Relaxed structures: amorphous Hf0.6Ta0.4O1.6N0.4 on GaN

The learned potential PET-MAD made the insulator by melting and quenching. DFT then relaxed each cell, the stacks only partly.

A periodic stack with two interfaces, and hydrogen caps where the channel is cut (Ga120H18Hf21N136O62Ta14), relaxed in r2SCAN:
371
Lattice="9.5674 5.5237 0 -9.5674 5.5237 0 0 0 44.1484" pbc="T T T"
Ga -1.598 2.767 0.018
Ga 4.772 2.759 0.028
Ga -6.366 5.512 0.005
Ga -3.183 5.514 0.04
Ga -1.58 8.286 0.031
Ga 1.596 8.283 0.088
Ga 4.785 8.27 0.068
N -0.005 1.844 0.626
N -7.991 4.615 0.621
N 1.61 4.585 0.649
N 4.792 4.61 0.626
N 0.002 7.35 0.638
N 6.388 7.348 0.631
N -3.187 7.374 0.627
N -4.78 4.582 0.653
N -1.577 4.589 0.669
N 7.968 4.604 0.661
N -6.378 7.357 0.661
N 3.195 7.35 0.678
Ga 0.001 1.845 2.583
Ga 3.187 1.845 2.595
Ga -7.977 4.611 2.587
Ga -4.784 4.601 2.6
Ga -1.587 4.6 2.597
Ga 1.598 4.6 2.582
Ga 4.784 4.608 2.578
Ga 7.97 4.608 2.595
Ga -3.19 7.369 2.59
Ga -0.002 7.358 2.595
Ga 3.192 7.356 2.611
Ga 6.383 7.36 2.59
N 0 0 3.237
N -4.784 2.762 3.237
N -1.595 2.762 3.237
N 1.595 2.762 3.237
N 4.784 2.762 3.237
N -6.378 5.524 3.237
N -3.189 5.524 3.237
N 0 5.524 3.237
N 3.189 5.524 3.237
N 6.378 5.524 3.237
N -1.595 8.286 3.237
N 1.595 8.286 3.237
Ga 0 0 5.194
Ga -4.784 2.762 5.194
Ga -1.595 2.762 5.194
Ga 1.595 2.762 5.194
Ga 4.784 2.762 5.194
Ga -6.378 5.524 5.194
Ga -3.189 5.524 5.194
Ga 0 5.524 5.194
Ga 3.189 5.524 5.194
Ga 6.378 5.524 5.194
Ga -1.595 8.286 5.194
Ga 1.595 8.286 5.194
N -3.189 1.841 5.835
N 0 1.841 5.835
N 3.189 1.841 5.835
N -7.973 4.603 5.835
N -4.784 4.603 5.835
N -1.595 4.603 5.835
N 1.595 4.603 5.835
N 4.784 4.603 5.835
N 7.973 4.603 5.835
N -3.189 7.365 5.835
N 0 7.365 5.835
N 3.189 7.365 5.835
Ga -3.189 1.841 7.791
Ga 0 1.841 7.791
Ga 3.189 1.841 7.791
Ga -7.973 4.603 7.791
Ga -4.784 4.603 7.791
Ga -1.595 4.603 7.791
Ga 1.595 4.603 7.791
Ga 4.784 4.603 7.791
Ga 7.973 4.603 7.791
Ga -3.189 7.365 7.791
Ga 0 7.365 7.791
Ga 3.189 7.365 7.791
N 0 0 8.432
N -4.784 2.762 8.432
N -1.595 2.762 8.432
N 1.595 2.762 8.432
N 4.784 2.762 8.432
N -6.378 5.524 8.432
N -3.189 5.524 8.432
N 0 5.524 8.432
N 3.189 5.524 8.432
N 6.378 5.524 8.432
N -1.595 8.286 8.432
N 1.595 8.286 8.432
Ga 0 0 10.389
Ga -4.784 2.762 10.389
Ga -1.595 2.762 10.389
Ga 1.595 2.762 10.389
Ga 4.784 2.762 10.389
Ga -6.378 5.524 10.389
Ga -3.189 5.524 10.389
Ga 0 5.524 10.389
Ga 3.189 5.524 10.389
Ga 6.378 5.524 10.389
Ga -1.595 8.286 10.389
Ga 1.595 8.286 10.389
N -3.189 1.841 11.029
N 0 1.841 11.029
N 3.189 1.841 11.029
N -7.973 4.603 11.029
N -4.784 4.603 11.029
N -1.595 4.603 11.029
N 1.595 4.603 11.029
N 4.784 4.603 11.029
N 7.973 4.603 11.029
N -3.189 7.365 11.029
N 0 7.365 11.029
N 3.189 7.365 11.029
H -3.189 1.841 12.049
H 0 1.841 12.049
H 3.189 1.841 12.049
H -7.973 4.603 12.049
H -1.595 4.603 12.049
H 4.784 4.603 12.049
H -3.189 7.365 12.049
H 0 7.365 12.049
H 3.189 7.365 12.049
H -3.189 1.841 16.009
H 0 1.841 16.009
H 3.189 1.841 16.009
H -7.973 4.603 16.009
H -1.595 4.603 16.009
H 4.784 4.603 16.009
H -3.189 7.365 16.009
H 0 7.365 16.009
H 3.189 7.365 16.009
N -3.189 1.841 17.029
N 0 1.841 17.029
N 3.189 1.841 17.029
N -7.973 4.603 17.029
N -4.784 4.603 17.029
N -1.595 4.603 17.029
N 1.595 4.603 17.029
N 4.784 4.603 17.029
N 7.973 4.603 17.029
N -3.189 7.365 17.029
N 0 7.365 17.029
N 3.189 7.365 17.029
Ga 0 0 17.669
Ga -4.784 2.762 17.669
Ga -1.595 2.762 17.669
Ga 1.595 2.762 17.669
Ga 4.784 2.762 17.669
Ga -6.378 5.524 17.669
Ga -3.189 5.524 17.669
Ga 0 5.524 17.669
Ga 3.189 5.524 17.669
Ga 6.378 5.524 17.669
Ga -1.595 8.286 17.669
Ga 1.595 8.286 17.669
N 0 0 19.626
N -4.784 2.762 19.626
N -1.595 2.762 19.626
N 1.595 2.762 19.626
N 4.784 2.762 19.626
N -6.378 5.524 19.626
N -3.189 5.524 19.626
N 0 5.524 19.626
N 3.189 5.524 19.626
N 6.378 5.524 19.626
N -1.595 8.286 19.626
N 1.595 8.286 19.626
Ga -3.189 1.841 20.266
Ga 0 1.841 20.266
Ga 3.189 1.841 20.266
Ga -7.973 4.603 20.266
Ga -4.784 4.603 20.266
Ga -1.595 4.603 20.266
Ga 1.595 4.603 20.266
Ga 4.784 4.603 20.266
Ga 7.973 4.603 20.266
Ga -3.189 7.365 20.266
Ga 0 7.365 20.266
Ga 3.189 7.365 20.266
N -3.189 1.841 22.223
N 0 1.841 22.223
N 3.189 1.841 22.223
N -7.973 4.603 22.223
N -4.784 4.603 22.223
N -1.595 4.603 22.223
N 1.595 4.603 22.223
N 4.784 4.603 22.223
N 7.973 4.603 22.223
N -3.189 7.365 22.223
N 0 7.365 22.223
N 3.189 7.365 22.223
Ga 0 0 22.863
Ga -4.784 2.762 22.863
Ga -1.595 2.762 22.863
Ga 1.595 2.762 22.863
Ga 4.784 2.762 22.863
Ga -6.378 5.524 22.863
Ga -3.189 5.524 22.863
Ga 0 5.524 22.863
Ga 3.189 5.524 22.863
Ga 6.378 5.524 22.863
Ga -1.595 8.286 22.863
Ga 1.595 8.286 22.863
N 0 0 24.82
N -4.784 2.762 24.82
N -1.595 2.762 24.82
N 1.595 2.762 24.82
N 4.784 2.762 24.82
N -6.378 5.524 24.82
N -3.189 5.524 24.82
N 0 5.524 24.82
N 3.189 5.524 24.82
N 6.378 5.524 24.82
N -1.595 8.286 24.82
N 1.595 8.286 24.82
Ga -4.789 4.613 25.438
Ga 1.603 10.119 25.442
Ga -0.007 1.844 25.463
Ga 3.195 1.848 25.464
Ga -1.592 4.606 25.469
Ga 1.594 4.61 25.459
Ga 4.785 4.599 25.49
Ga 7.964 4.601 25.467
Ga -3.186 7.374 25.473
Ga 0 7.373 25.478
Ga 3.181 7.36 25.454
Ga 6.381 7.358 25.474
N -0.035 1.848 27.409
N 3.199 1.867 27.401
N -4.793 4.631 27.377
N -1.608 4.622 27.43
N 1.593 4.634 27.394
N 7.936 4.607 27.411
N 3.186 7.346 27.405
N -3.174 7.386 27.434
N 0.002 7.398 27.421
N 1.631 10.1 27.357
N 4.785 4.587 27.46
N 6.361 7.359 27.451
Ga -4.82 2.787 27.945
Ga 1.582 2.793 28.008
Ga -6.39 5.539 28.024
Ga -3.211 5.555 27.999
Ga 0.011 11 27.984
Ga -1.61 2.782 28.067
Ga 3.186 5.517 28.058
Ga 6.367 5.517 28.114
Ga -0.005 5.554 28.079
Ga -4.777 8.257 28.115
Ga -1.583 8.308 28.096
Ga 1.611 8.294 28.074
O -4.993 3.041 29.809
O -6.594 5.766 29.838
N 0.156 10.813 29.811
N 1.483 2.814 29.892
O -2.061 3.03 29.903
O -3.517 5.565 29.877
N 0.107 5.601 29.945
O 1.751 8.054 29.917
O 6.337 5.375 30.019
O 3.31 5.457 29.955
O -4.568 8.25 29.983
O -1.479 8.341 29.964
Ta 1.453 1.016 30.61
Ta -3.459 3.785 30.803
Ta 1.265 4.541 31
Hf 4.738 4.423 31.1
Hf 8.133 4.932 31.11
Hf 0.081 7.471 31.076
Hf 3.298 7.569 31.274
O -0.47 1.294 31.516
Hf -3.444 6.998 31.494
O -3.162 9.062 32.046
O -4.196 2.616 32.141
O 3.001 3.772 32.107
N 1.661 6.309 32.083
O 0.078 3.807 32.267
O -3.1 4.962 32.276
O -1.416 6.654 32.281
O 1.8 1.229 32.5
O 4.359 5.973 32.535
O -5.078 7.158 32.54
O 2.556 8.9 32.453
N -0.448 9.117 32.466
N 7.55 5.711 33.143
Ta -0.315 1.569 33.365
Hf -1.223 4.984 33.429
Ta 3.006 2.45 33.603
O -1.793 2.835 33.747
Hf 6.01 6.952 33.696
Ta -2.05 9.207 33.844
Hf 1.148 9.165 33.904
Hf 2.572 5.903 33.956
O -9.226 5.572 34.416
O -3.099 7.671 34.373
O 0.578 5.204 34.516
N 1.168 2.323 34.582
O 3.045 4.077 34.729
O 5.98 4.685 34.872
O 1.985 7.591 34.901
O 4.334 6.77 35.025
O -5.891 6.839 35.075
O -7.125 4.503 35.205
O -2.179 5.279 35.15
N -0.701 8.898 35.221
O -4.455 4.239 35.296
Hf -3.928 6.372 35.663
O 6.629 7.192 35.727
Hf -7.847 6.227 35.895
Hf 0.927 3.856 36.021
Hf 3.625 8.62 36.08
Hf -2.69 3.636 36.361
Ta 5.69 5.589 36.441
O -0.781 3.277 36.655
O 2.09 2.415 37.136
Ta -0.768 9.293 37.054
O -4.263 7.673 37.211
O 7.235 5.012 37.301
O -9.045 5.395 37.344
O 4.342 4.695 37.428
O 1.147 5.251 37.45
O 3.334 7.115 37.458
O -4.23 2.98 37.575
O -6.329 4.738 37.637
O -3.301 5.346 37.561
O -1.797 7.855 37.635
N 0.847 8.402 37.865
Hf 3.693 2.96 38.133
Ta 1.742 6.782 38.234
Hf -4.651 4.465 38.87
Ta -3.079 7.345 38.998
Hf 1.597 10.087 38.973
N -4.906 6.609 39.518
O -1.891 6.209 39.861
O 3.137 8.927 39.921
O -0.192 9.821 39.92
N 3.176 3.622 40.027
O -7.88 6.385 40.014
N -3.119 9.048 40.023
O -1.721 1.015 40.143
O 1.877 6.385 40.105
O -3.266 3.557 40.198
O 0.041 3.602 40.187
O 4.831 6.516 40.211
Hf 0.117 1.657 40.984
Hf 4.737 4.505 41.069
Hf -6.162 7.115 41.138
Ta 6.374 7.289 41.074
Ta -1.657 9.893 41.125
Ta 1.502 4.432 41.245
Hf -1.67 4.761 41.206
Ta 3.134 7.445 41.315
O -1.728 2.714 42.238
N 1.592 2.682 42.194
N 3.138 5.529 42.187
N 6.438 5.51 42.164
O -0.265 0.153 42.293
O 4.608 2.864 42.315
N 0.091 5.273 42.255
O 4.773 7.982 42.329
O -2.972 5.445 42.409
O -6.226 5.639 42.358
O 1.909 8.206 42.408
O -1.408 8.565 42.355
Ga 1.603 2.744 44.124
Ga 0.013 5.507 44.116
Ga 3.183 5.514 44.118
Ga 6.391 5.505 44.096
Ga 9.54 5.527 44.139

A periodic stack with two interfaces, and hydrogen caps where the channel is cut (Ga120H18Hf21N136O62Ta14), relaxed in r2SCAN:
371
Lattice="9.5674 5.5237 0 -9.5674 5.5237 0 0 0 43.996" pbc="T T T"
Ga -1.67 2.762 0.007
Ga 1.57 2.808 0.008
Ga -3.209 5.534 0.026
Ga -0.061 5.508 -0.001
Ga 3.118 5.537 0.013
Ga -1.659 8.312 -0.001
Ga 4.741 8.26 0.017
Ga -4.834 8.245 0.098
N -0.04 1.847 0.556
N -8.009 4.631 0.643
N -4.837 4.618 0.564
N 4.749 4.61 0.57
N 7.946 4.621 0.629
N -0.041 7.378 0.561
N 3.13 7.379 0.646
N 3.114 1.853 0.709
N -1.636 4.595 0.669
N 1.531 4.624 0.686
N -3.203 7.362 0.69
N 6.336 7.36 0.673
Ga -0.004 1.84 2.557
Ga 3.175 1.84 2.623
Ga -7.979 4.609 2.584
Ga -4.793 4.606 2.567
Ga -1.597 4.6 2.602
Ga 1.586 4.605 2.607
Ga 4.784 4.611 2.563
Ga 7.969 4.61 2.575
Ga -3.185 7.364 2.616
Ga -0.004 7.367 2.561
Ga 3.179 7.368 2.591
Ga 6.375 7.36 2.596
N 0 0 3.237
N -4.784 2.762 3.237
N -1.595 2.762 3.237
N 1.595 2.762 3.237
N 4.784 2.762 3.237
N -6.378 5.524 3.237
N -3.189 5.524 3.237
N 0 5.524 3.237
N 3.189 5.524 3.237
N 6.378 5.524 3.237
N -1.595 8.286 3.237
N 1.595 8.286 3.237
Ga 0 0 5.194
Ga -4.784 2.762 5.194
Ga -1.595 2.762 5.194
Ga 1.595 2.762 5.194
Ga 4.784 2.762 5.194
Ga -6.378 5.524 5.194
Ga -3.189 5.524 5.194
Ga 0 5.524 5.194
Ga 3.189 5.524 5.194
Ga 6.378 5.524 5.194
Ga -1.595 8.286 5.194
Ga 1.595 8.286 5.194
N -3.189 1.841 5.834
N 0 1.841 5.834
N 3.189 1.841 5.834
N -7.973 4.603 5.834
N -4.784 4.603 5.834
N -1.595 4.603 5.834
N 1.595 4.603 5.834
N 4.784 4.603 5.834
N 7.973 4.603 5.834
N -3.189 7.365 5.834
N 0 7.365 5.834
N 3.189 7.365 5.834
Ga -3.189 1.841 7.792
Ga 0 1.841 7.792
Ga 3.189 1.841 7.792
Ga -7.973 4.603 7.792
Ga -4.784 4.603 7.792
Ga -1.595 4.603 7.792
Ga 1.595 4.603 7.792
Ga 4.784 4.603 7.792
Ga 7.973 4.603 7.792
Ga -3.189 7.365 7.792
Ga 0 7.365 7.792
Ga 3.189 7.365 7.792
N 0 0 8.432
N -4.784 2.762 8.432
N -1.595 2.762 8.432
N 1.595 2.762 8.432
N 4.784 2.762 8.432
N -6.378 5.524 8.432
N -3.189 5.524 8.432
N 0 5.524 8.432
N 3.189 5.524 8.432
N 6.378 5.524 8.432
N -1.595 8.286 8.432
N 1.595 8.286 8.432
Ga 0 0 10.389
Ga -4.784 2.762 10.389
Ga -1.595 2.762 10.389
Ga 1.595 2.762 10.389
Ga 4.784 2.762 10.389
Ga -6.378 5.524 10.389
Ga -3.189 5.524 10.389
Ga 0 5.524 10.389
Ga 3.189 5.524 10.389
Ga 6.378 5.524 10.389
Ga -1.595 8.286 10.389
Ga 1.595 8.286 10.389
N -3.189 1.841 11.029
N 0 1.841 11.029
N 3.189 1.841 11.029
N -7.973 4.603 11.029
N -4.784 4.603 11.029
N -1.595 4.603 11.029
N 1.595 4.603 11.029
N 4.784 4.603 11.029
N 7.973 4.603 11.029
N -3.189 7.365 11.029
N 0 7.365 11.029
N 3.189 7.365 11.029
H -3.189 1.841 12.049
H 0 1.841 12.049
H 3.189 1.841 12.049
H -7.973 4.603 12.049
H -1.595 4.603 12.049
H 4.784 4.603 12.049
H -3.189 7.365 12.049
H 0 7.365 12.049
H 3.189 7.365 12.049
H -3.189 1.841 16.009
H 0 1.841 16.009
H 3.189 1.841 16.009
H -7.973 4.603 16.009
H -1.595 4.603 16.009
H 4.784 4.603 16.009
H -3.189 7.365 16.009
H 0 7.365 16.009
H 3.189 7.365 16.009
N -3.189 1.841 17.029
N 0 1.841 17.029
N 3.189 1.841 17.029
N -7.973 4.603 17.029
N -4.784 4.603 17.029
N -1.595 4.603 17.029
N 1.595 4.603 17.029
N 4.784 4.603 17.029
N 7.973 4.603 17.029
N -3.189 7.365 17.029
N 0 7.365 17.029
N 3.189 7.365 17.029
Ga 0 0 17.669
Ga -4.784 2.762 17.669
Ga -1.595 2.762 17.669
Ga 1.595 2.762 17.669
Ga 4.784 2.762 17.669
Ga -6.378 5.524 17.669
Ga -3.189 5.524 17.669
Ga 0 5.524 17.669
Ga 3.189 5.524 17.669
Ga 6.378 5.524 17.669
Ga -1.595 8.286 17.669
Ga 1.595 8.286 17.669
N 0 0 19.626
N -4.784 2.762 19.626
N -1.595 2.762 19.626
N 1.595 2.762 19.626
N 4.784 2.762 19.626
N -6.378 5.524 19.626
N -3.189 5.524 19.626
N 0 5.524 19.626
N 3.189 5.524 19.626
N 6.378 5.524 19.626
N -1.595 8.286 19.626
N 1.595 8.286 19.626
Ga -3.189 1.841 20.266
Ga 0 1.841 20.266
Ga 3.189 1.841 20.266
Ga -7.973 4.603 20.266
Ga -4.784 4.603 20.266
Ga -1.595 4.603 20.266
Ga 1.595 4.603 20.266
Ga 4.784 4.603 20.266
Ga 7.973 4.603 20.266
Ga -3.189 7.365 20.266
Ga 0 7.365 20.266
Ga 3.189 7.365 20.266
N -3.189 1.841 22.223
N 0 1.841 22.223
N 3.189 1.841 22.223
N -7.973 4.603 22.223
N -4.784 4.603 22.223
N -1.595 4.603 22.223
N 1.595 4.603 22.223
N 4.784 4.603 22.223
N 7.973 4.603 22.223
N -3.189 7.365 22.223
N 0 7.365 22.223
N 3.189 7.365 22.223
Ga 0 0 22.863
Ga -4.784 2.762 22.863
Ga -1.595 2.762 22.863
Ga 1.595 2.762 22.863
Ga 4.784 2.762 22.863
Ga -6.378 5.524 22.863
Ga -3.189 5.524 22.863
Ga 0 5.524 22.863
Ga 3.189 5.524 22.863
Ga 6.378 5.524 22.863
Ga -1.595 8.286 22.863
Ga 1.595 8.286 22.863
N 0 0 24.82
N -4.784 2.762 24.82
N -1.595 2.762 24.82
N 1.595 2.762 24.82
N 4.784 2.762 24.82
N -6.378 5.524 24.82
N -3.189 5.524 24.82
N 0 5.524 24.82
N 3.189 5.524 24.82
N 6.378 5.524 24.82
N -1.595 8.286 24.82
N 1.595 8.286 24.82
Ga 1.601 10.112 25.434
Ga -3.182 1.838 25.473
Ga 0.003 1.848 25.469
Ga 3.197 1.846 25.452
Ga -4.781 4.591 25.451
Ga -1.579 4.607 25.452
Ga 1.605 4.606 25.487
Ga 4.789 4.605 25.499
Ga -3.185 7.374 25.47
Ga 0 7.375 25.496
Ga 3.199 7.362 25.49
Ga -1.6 10.118 25.476
N -3.117 1.82 27.409
N 0.041 1.839 27.429
N -4.748 4.576 27.396
N -1.526 4.632 27.39
N 1.648 4.601 27.448
N -6.332 7.363 27.394
N -3.163 7.368 27.425
N 3.253 7.351 27.433
N -1.567 10.098 27.438
N 1.642 10.084 27.362
N 4.842 4.59 27.479
N 0.022 7.396 27.471
Ga -9.508 5.494 27.94
Ga -6.348 5.516 27.947
Ga -3.15 5.5 27.939
Ga -4.688 2.729 28.115
Ga -1.551 2.785 28.072
Ga 1.641 2.757 28.059
Ga 0.057 5.537 28.075
Ga 6.446 5.528 28.101
Ga -4.757 8.264 28.086
Ga 1.66 8.268 28.085
Ga 3.251 5.524 28.153
Ga -1.588 8.271 28.169
O -1.55 3.153 29.832
O -6.554 5.386 29.791
O -3.187 5.569 29.806
O 0.185 10.838 29.773
O 1.899 2.562 29.881
O 0.397 5.829 29.886
N -4.459 2.718 29.995
O 6.628 5.562 30.007
O -4.748 8.098 30.001
O 1.965 8.123 29.961
N 3.392 5.497 30.069
N -1.883 8.334 30.12
Hf -5.957 3.783 30.878
Ta -3.134 7.132 30.907
Hf -7.935 6.431 31.012
Ta 1.784 6.362 30.972
Hf -1.251 10.169 30.993
Hf 5.152 6.433 31.176
Ta 3.429 3.545 31.292
Hf -2.605 3.886 31.257
O 1.833 4.486 31.91
O -0.16 0.94 31.98
O -4.542 4.782 32.013
O -2.01 5.888 32.068
O 3.439 7.544 32.051
N 2.951 1.93 32.221
O -3.078 2.073 32.273
N 4.708 4.596 32.313
O -0.12 9.088 32.318
O -7.173 4.729 32.38
O -0.941 3.563 32.507
O -3.908 7.449 32.656
O 7.43 5.042 32.821
O 1.148 6.652 32.802
Hf -1.353 1.743 33.306
Hf -5.713 5.949 33.355
Hf 0.574 4.673 33.599
Hf 2.482 8.255 33.779
Ta 5.857 4.077 33.898
Hf -2.426 6.228 34.038
Ta -0.664 9.447 34.062
N -2.16 8.356 34.435
O -5.796 4.118 34.544
O -2.755 4.236 34.584
O -0.451 0.298 34.71
O -0.132 2.879 34.747
O -6.991 6.655 34.909
O 0.786 8.552 34.877
N 6.021 5.554 35.019
N -0.635 5.658 34.972
O -4.334 6.232 34.991
O 3.435 7.093 34.959
O 4.369 3.419 35.078
O 1.923 4.893 35.066
Hf 3.854 5.363 35.756
Ta 0.905 1.12 36.001
Hf -4.347 4.098 35.995
Ta -1.352 3.727 36.167
N -2.906 2.574 36.378
Hf -5.544 7.312 36.376
Hf 0.778 6.122 36.514
Hf 7.085 6.168 36.891
O -1.39 9.934 36.922
N -8.306 5.112 36.969
O -2.611 5.171 37.029
N -0.533 1.899 37.207
O 2.189 2.304 37.171
O -0.778 7.412 37.311
O 0.108 4.47 37.414
O 5.222 5.293 37.367
O -5.189 5.523 37.399
O 2.708 5.755 37.375
O 1.532 7.926 37.467
O -4.119 8.084 37.571
O -5.189 3.021 37.716
Ta 0.189 9.307 37.738
Hf -2.513 6.948 38.011
Hf 0.771 2.673 38.677
Hf 2.98 7.259 38.77
Ta -5.005 4.456 39.108
Ta 5.469 4.635 39.117
N 7.03 5.786 39.356
O -2.509 8.654 39.584
O 0.135 9.731 39.635
O 2.257 3.698 39.748
O -2.225 6.054 39.8
N 2.973 9.253 39.831
O 1.563 1.116 39.878
N 4.435 6.162 39.873
O 1.469 6.411 39.884
N -3.44 3.495 39.968
O -0.307 3.814 40.047
O -4.963 6.178 40.048
O 4.718 3.269 40.314
Hf 3.088 2.099 40.92
Ta -1.961 4.346 40.919
Hf 7.942 4.611 40.918
Ta 5.772 7.102 40.913
Ta -7.918 4.624 40.995
Ta 1.425 4.955 41.037
Hf -3.387 7.357 41.046
N 6.56 5.682 42.027
O -0.065 10.836 42.044
O -0.174 5.256 42.135
O -6.855 5.762 42.13
O -2.001 8.45 42.147
O -1.969 2.919 42.17
O 1.818 3.041 42.188
O -2.924 5.599 42.18
O 2.686 5.582 42.227
O 4.74 7.915 42.218
O 1.559 8.719 42.154
O -4.916 7.549 42.405
Ga 9.532 5.517 43.938
Ga 6.36 5.551 43.898
Ga -6.438 5.582 43.985
Ga 1.567 8.32 43.971
